Relaxed structures from a DFT study of the Σ51 (117)[1-10] symmetric tilt grain boundary in CsCl-type RhAl

They can include metastable forms and reference structures, such as a clean host or a free molecule. Learned potentials proposed many of the starting structures, and made any amorphous part.

One form of the boundary (118 Al and 118 Rh atoms), relaxed in r2SCAN:
236
Lattice="8.4246 0 0 2.1061 15.0409 0 0 0 25.4758" pbc="T T T"
Rh 3.159 11.622 0.229
Rh 7.371 11.623 0.255
Al 3.16 5.092 0.36
Al 7.371 5.096 0.357
Rh 5.265 13.667 0.667
Rh 9.477 13.659 0.654
Al 1.051 7.157 0.846
Al 5.267 7.157 0.846
Rh 1.057 0.631 1.075
Rh 5.261 0.628 1.078
Al 3.159 9.225 1.295
Al 7.371 9.249 1.317
Rh 3.159 2.712 1.408
Rh 7.371 2.686 1.399
Rh 1.06 4.821 1.74
Rh 5.258 4.819 1.739
Al 5.274 11.346 1.727
Al 9.468 11.343 1.726
Rh 3.159 6.866 2.304
Rh 7.371 6.863 2.311
Al 3.163 13.353 2.26
Al 7.367 13.358 2.263
Al 3.158 0.318 2.622
Al 7.372 0.281 2.578
Rh 5.288 8.876 2.762
Rh 9.453 8.874 2.762
Al 1.067 2.368 2.852
Al 5.252 2.365 2.854
Rh 3.159 10.981 3.046
Al 7.371 4.52 3.143
Rh 7.37 11.008 3.183
Al 3.159 4.553 3.288
Rh 5.281 13.067 3.792
Rh 9.461 13.056 3.78
Al 1.019 6.597 3.974
Al 5.298 6.598 3.974
Rh 1.045 0.018 4.182
Rh 5.274 0.021 4.188
Rh 3.158 2.134 4.303
Rh 7.373 2.092 4.271
Al 3.158 8.489 4.251
Al 7.37 8.584 4.316
Rh 1.049 4.201 4.447
Rh 5.269 4.201 4.447
Al 5.271 10.685 4.433
Al 9.469 10.682 4.433
Rh 3.159 6.196 5.461
Al 1.076 2.034 5.745
Al 5.244 2.036 5.746
Al 7.372 4.079 5.711
Rh 3.157 10.512 5.736
Rh 5.265 8.479 5.758
Rh 9.475 8.476 5.758
Al 7.362 12.88 5.812
Al 5.275 14.949 5.756
Al 9.47 14.921 5.754
Al 3.178 12.996 5.855
Rh 7.368 6.475 6.078
Rh 1.049 4.307 6.991
Rh 5.27 4.303 6.993
Al 5.261 10.784 7.031
Al 9.479 10.782 7.031
Rh 7.374 2.146 7.206
Rh 3.158 2.237 7.173
Al 3.158 8.527 7.23
Al 7.37 8.763 7.218
Rh 5.264 0.098 7.338
Rh 1.056 0.101 7.353
Al 1.081 6.671 7.59
Al 5.235 6.67 7.59
Rh 5.279 13.157 7.745
Rh 9.464 13.155 7.745
Al 3.16 4.665 8.159
Al 7.371 4.644 8.282
Rh 7.371 11.125 8.289
Rh 3.159 11.103 8.419
Al 1.065 2.493 8.621
Al 5.255 2.484 8.617
Rh 5.267 8.987 8.733
Rh 9.475 8.987 8.733
Al 3.161 0.437 8.879
Al 7.371 0.389 8.931
Rh 3.159 6.972 9.222
Rh 7.371 6.974 9.185
Al 3.164 13.454 9.264
Al 7.368 13.466 9.267
Rh 1.067 4.93 9.729
Rh 5.252 4.929 9.729
Al 5.271 11.441 9.765
Al 9.472 11.439 9.766
Rh 3.16 2.823 10.072
Rh 7.372 2.811 10.07
Al 3.159 9.342 10.197
Al 7.371 9.355 10.168
Rh 1.056 0.747 10.413
Rh 5.263 0.747 10.414
Al 1.047 7.263 10.657
Al 5.271 7.263 10.657
Rh 5.267 13.778 10.831
Rh 9.476 13.767 10.843
Al 3.16 5.193 11.133
Al 7.371 5.2 11.118
Rh 7.371 11.727 11.231
Rh 3.16 11.73 11.253
Al 1.054 3.133 11.521
Al 5.265 3.128 11.525
Rh 5.27 9.633 11.62
Rh 9.473 9.632 11.62
Al 3.162 1.081 11.917
Al 7.369 1.076 11.921
Rh 3.159 7.574 12.126
Rh 7.372 7.574 12.112
Al 3.162 14.087 12.305
Al 7.369 14.079 12.314
Rh 1.056 5.513 12.604
Rh 5.263 5.512 12.604
Al 5.266 12.022 12.698
Al 9.477 12.016 12.703
Rh 3.16 3.418 12.993
Rh 7.372 3.419 12.967
Al 3.16 9.945 13.095
Al 7.371 9.949 13.098
Rh 1.053 1.381 13.392
Rh 5.266 1.374 13.405
Al 5.264 7.884 13.584
Al 9.48 7.884 13.584
Rh 5.27 14.413 13.816
Rh 9.473 14.41 13.813
Al 7.372 5.816 14.033
Al 3.16 5.792 14.055
Rh 7.371 12.329 14.146
Rh 3.159 12.354 14.137
Al 1.063 3.698 14.464
Al 5.257 3.695 14.465
Rh 5.273 10.222 14.477
Rh 9.47 10.219 14.478
Al 3.163 1.683 15.001
Al 7.368 1.688 14.998
Rh 3.16 8.178 15.049
Rh 7.372 8.175 15.042
Al 3.159 14.76 15.316
Al 7.372 14.723 15.36
Rh 1.077 6.167 15.5
Rh 5.243 6.165 15.5
Al 5.279 12.676 15.592
Al 9.464 12.673 15.59
Rh 7.372 4.06 15.783
Rh 3.161 4.033 15.921
Al 3.16 10.521 15.881
Al 7.371 10.487 16.026
Rh 1.069 1.984 16.518
Rh 5.25 1.974 16.53
Al 5.233 8.443 16.712
Al 9.512 8.444 16.712
Rh 5.257 15.019 16.926
Rh 9.486 15.023 16.919
Al 7.372 6.552 16.989
Rh 3.158 12.949 17.009
Rh 7.372 12.907 17.041
Al 3.161 6.457 17.053
Al 1.062 4.359 17.171
Al 5.26 4.356 17.171
Rh 5.262 10.839 17.185
Rh 9.481 10.839 17.185
Rh 7.372 8.845 18.199
Al 3.159 10.962 18.449
Al 1.061 0.12 18.492
Al 5.256 0.092 18.494
Al 3.169 2.161 18.55
Rh 7.374 4.528 18.474
Rh 1.056 6.565 18.496
Rh 5.265 6.562 18.496
Al 5.287 13.005 18.484
Al 9.455 13.007 18.483
Al 7.353 2.045 18.593
Rh 3.162 8.565 18.816
Rh 5.261 10.737 19.731
Rh 9.482 10.734 19.729
Al 1.051 4.259 19.769
Al 5.27 4.257 19.769
Rh 7.373 12.804 19.911
Rh 3.157 12.895 19.944
Al 3.16 6.278 19.956
Al 7.372 6.514 19.968
Rh 5.267 14.943 20.076
Rh 9.475 14.94 20.091
Al 5.296 8.371 20.328
Al 9.45 8.37 20.328
Rh 1.066 1.886 20.483
Rh 5.252 1.884 20.483
Al 7.371 10.375 20.897
Rh 3.16 3.916 21.027
Al 3.159 10.397 21.02
Rh 7.372 3.938 21.157
Al 9.466 12.548 21.359
Al 5.276 12.557 21.355
Rh 1.056 6.054 21.471
Rh 5.263 6.054 21.471
Al 7.37 14.603 21.617
Al 3.16 14.652 21.669
Rh 3.16 8.067 21.923
Al 3.163 1.575 22.005
Al 7.367 1.587 22.002
Rh 7.372 8.069 21.96
Al 1.059 3.602 22.503
Al 5.26 3.599 22.503
Rh 5.279 10.112 22.467
Rh 9.464 10.11 22.467
Rh 3.159 12.23 22.808
Rh 7.371 12.218 22.81
Al 3.16 5.685 22.906
Al 7.371 5.699 22.934
Rh 5.268 14.294 23.152
Rh 9.474 14.294 23.15
Al 5.259 7.778 23.395
Al 9.484 7.778 23.395
Rh 1.055 1.273 23.581
Rh 5.263 1.263 23.569
Al 3.16 9.841 23.856
Al 7.371 9.848 23.871
Rh 3.16 3.314 23.969
Rh 7.371 3.311 23.991
Al 5.266 11.913 24.263
Al 9.477 11.908 24.259
Rh 1.057 5.409 24.358
Rh 5.261 5.408 24.358
Al 3.162 13.965 24.659
Al 7.369 13.96 24.655
Rh 3.159 7.467 24.85
Rh 7.371 7.467 24.864
Al 7.369 0.954 25.043
Al 3.161 0.962 25.052
Rh 5.267 9.528 25.342
Rh 9.475 9.528 25.342
Al 1.054 3.025 25.441
Al 5.265 3.019 25.436

The cleaved cell (60 Al and 60 Rh atoms), relaxed in r2SCAN:
120
Lattice="4.2123 0 0 2.1061 15.0409 0 0 0 38.7553" pbc="T T F"
Al 3.16 8.291 6.298
Al 3.16 4.229 7.059
Rh 3.16 10.643 7.249
Al 1.053 2.008 7.508
Rh 5.266 8.571 7.525
Rh 3.16 6.47 7.957
Al 3.16 13.004 8.193
Rh 1.053 4.383 8.33
Al 5.266 10.922 8.454
Rh 3.16 2.363 8.739
Al 3.16 8.866 8.988
Rh 1.053 0.258 9.177
Al 1.053 6.779 9.264
Rh 5.266 13.233 9.588
Al 3.16 4.706 9.812
Rh 3.16 11.218 10.052
Al 1.053 2.648 10.221
Rh 5.266 9.144 10.444
Al 3.16 0.559 10.528
Rh 3.16 7.068 10.854
Al 3.16 13.591 11.041
Rh 1.053 5.017 11.273
Al 5.266 11.528 11.438
Rh 3.16 2.94 11.69
Al 3.16 9.441 11.87
Rh 1.053 0.902 12.113
Al 1.053 7.372 12.284
Rh 5.266 13.902 12.537
Al 3.16 5.301 12.734
Rh 3.16 11.833 12.924
Al 1.053 3.254 13.16
Rh 5.266 9.742 13.31
Al 3.16 1.211 13.586
Rh 3.16 7.667 13.746
Al 3.16 14.217 13.992
Rh 1.053 5.621 14.212
Al 5.266 12.135 14.376
Rh 3.16 3.546 14.609
Al 3.16 10.034 14.76
Rh 1.053 1.504 15.067
Al 5.266 7.983 15.245
Rh 5.266 14.538 15.491
Al 3.16 5.929 15.677
Rh 3.16 12.469 15.815
Al 1.053 3.824 16.106
Rh 5.266 10.333 16.13
Al 3.16 1.795 16.698
Rh 3.16 8.265 16.697
Al 3.16 14.859 17.031
Rh 1.053 6.295 17.171
Al 5.266 12.835 17.272
Rh 3.16 4.188 17.441
Al 3.16 10.601 17.521
Rh 1.053 2.073 18.136
Al 5.266 8.523 18.511
Rh 3.16 0.078 18.687
Al 3.16 6.624 18.74
Rh 3.16 13.023 18.736
Al 1.053 4.436 18.83
Rh 5.266 10.958 18.792
Al 3.16 10.871 20.101
Rh 3.16 4.467 20.166
Al 5.266 13.014 20.214
Al 1.053 0.121 20.252
Rh 1.053 6.549 20.26
Al 3.16 2.03 20.581
Rh 3.16 8.528 20.762
Al 1.053 4.088 21.47
Rh 5.266 10.628 21.458
Rh 3.16 12.767 21.687
Al 3.16 6.247 21.838
Rh 5.266 14.83 21.918
Al 5.266 8.245 22.196
Rh 1.053 1.751 22.366
Al 3.16 10.292 22.778
Rh 3.16 3.81 22.903
Al 5.266 12.435 23.128
Rh 1.053 5.901 23.296
Al 3.16 14.508 23.469
Rh 3.16 7.948 23.755
Al 3.16 1.473 23.853
Rh 5.266 10.008 24.226
Al 1.053 3.497 24.317
Rh 3.16 12.115 24.58
Al 3.16 5.576 24.756
Rh 5.266 14.173 24.949
Al 5.266 7.654 25.202
Rh 1.053 1.162 25.382
Al 3.16 9.723 25.67
Rh 3.16 3.218 25.787
Al 5.266 11.786 26.05
Rh 1.053 5.283 26.212
Al 3.16 13.847 26.461
Rh 3.16 7.351 26.653
Al 3.16 0.862 26.854
Rh 5.266 9.408 27.091
Al 1.053 2.911 27.272
Rh 3.16 11.491 27.489
Al 3.16 4.995 27.697
Rh 5.266 13.549 27.885
Al 1.053 7.053 28.135
Rh 1.053 0.56 28.298
Rh 3.16 2.634 28.685
Al 3.16 9.096 28.688
Al 5.266 11.168 28.959
Rh 1.053 4.674 29.09
Al 3.16 13.224 29.508
Rh 3.16 6.7 29.567
Al 3.16 0.281 29.776
Rh 5.266 8.765 30.005
Al 1.053 2.292 30.258
Rh 3.16 10.882 30.402
Al 3.16 4.415 30.631
Rh 5.266 12.942 30.804
Al 1.053 6.47 30.977
Rh 3.16 15.033 31.234
Rh 3.16 2.04 31.563
Al 5.266 10.618 31.651
Rh 1.053 4.16 31.855
Al 5.266 14.75 32.458

The cleaved cell (60 Al and 60 Rh atoms, net moment 0.7 μB), relaxed in r2SCAN with forces of up to 0.14 eV/Å left:
120
Lattice="4.2123 0 0 2.1061 15.0409 0 0 0 38.7553" pbc="T T F"
Al 3.16 8.257 6.586
Al 3.16 4.295 7.341
Rh 3.16 10.604 7.506
Al 1.053 2.131 7.711
Rh 5.266 8.539 7.818
Al 3.16 0.012 8.092
Rh 3.16 6.477 8.282
Al 3.16 12.909 8.392
Rh 1.053 4.376 8.646
Al 5.266 10.914 8.688
Rh 3.16 2.337 9.024
Al 3.16 8.893 9.284
Rh 1.053 0.28 9.371
Al 1.053 6.808 9.593
Rh 5.266 13.32 9.854
Al 3.16 4.757 10.141
Rh 3.16 11.281 10.324
Al 1.053 2.684 10.545
Rh 5.266 9.195 10.739
Al 3.16 0.617 10.96
Rh 3.16 7.109 11.165
Al 3.16 13.624 11.355
Rh 1.053 5.048 11.583
Al 5.266 11.555 11.748
Rh 3.16 2.98 11.999
Al 3.16 9.488 12.174
Rh 1.053 0.936 12.405
Al 1.053 7.418 12.599
Rh 5.266 13.935 12.842
Al 3.16 5.348 13.059
Rh 3.16 11.874 13.224
Al 1.053 3.29 13.488
Rh 5.266 9.781 13.614
Al 3.16 1.247 13.923
Rh 3.16 7.708 14.054
Al 3.16 14.254 14.313
Rh 1.053 5.657 14.523
Al 5.266 12.167 14.689
Rh 3.16 3.582 14.921
Al 3.16 10.068 15.069
Rh 1.053 1.539 15.39
Al 5.266 8.019 15.564
Rh 5.266 14.571 15.802
Al 3.16 5.972 15.993
Rh 3.16 12.506 16.124
Al 1.053 3.855 16.424
Rh 5.266 10.37 16.433
Al 3.16 1.818 17.036
Rh 3.16 8.3 17.016
Al 3.16 14.89 17.362
Rh 1.053 6.328 17.489
Al 5.266 12.87 17.588
Rh 3.16 4.219 17.747
Al 3.16 10.636 17.821
Rh 1.053 2.101 18.481
Al 5.266 8.536 18.874
Rh 3.16 0.095 19.015
Al 1.053 4.464 19.135
Al 3.16 6.635 19.059
Rh 5.266 10.977 19.091
Rh 3.16 13.033 19.051
Al 3.16 10.841 20.4
Rh 3.16 4.443 20.474
Al 5.266 13.005 20.53
Al 1.053 0.111 20.58
Rh 1.053 6.532 20.584
Al 3.16 2.01 20.936
Rh 3.16 8.498 21.084
Al 1.053 4.05 21.776
Rh 5.266 10.595 21.758
Rh 3.16 12.734 21.996
Al 3.16 6.211 22.156
Rh 5.266 14.799 22.247
Al 5.266 8.218 22.522
Rh 1.053 1.72 22.696
Al 3.16 10.261 23.083
Rh 3.16 3.776 23.217
Al 5.266 12.399 23.437
Rh 1.053 5.865 23.608
Al 3.16 14.47 23.787
Rh 3.16 7.913 24.071
Al 3.16 1.439 24.18
Rh 5.266 9.973 24.534
Al 1.053 3.463 24.635
Rh 3.16 12.075 24.887
Al 3.16 5.541 25.073
Rh 5.266 14.133 25.264
Al 5.266 7.618 25.518
Rh 1.053 1.124 25.704
Al 3.16 9.681 25.978
Rh 3.16 3.181 26.109
Al 5.266 11.749 26.361
Rh 1.053 5.245 26.523
Al 3.16 13.809 26.772
Rh 3.16 7.312 26.969
Al 3.16 0.824 27.177
Rh 5.266 9.374 27.402
Al 1.053 2.873 27.588
Rh 3.16 11.446 27.795
Al 3.16 4.956 28.014
Rh 5.266 13.517 28.187
Al 1.053 7.017 28.441
Rh 1.053 0.525 28.603
Rh 3.16 2.592 29.003
Al 3.16 9.062 28.996
Al 5.266 11.148 29.279
Rh 1.053 4.644 29.401
Al 3.16 13.15 29.777
Rh 3.16 6.665 29.881
Al 3.16 0.219 30.149
Rh 5.266 8.724 30.307
Al 1.053 2.274 30.554
Rh 3.16 10.831 30.733
Al 3.16 4.375 30.956
Rh 5.266 12.892 31.064
Al 1.053 6.446 31.291
Rh 3.16 14.979 31.396
Rh 3.16 2.042 31.811
Al 5.266 10.553 31.953
Rh 1.053 4.159 32.169
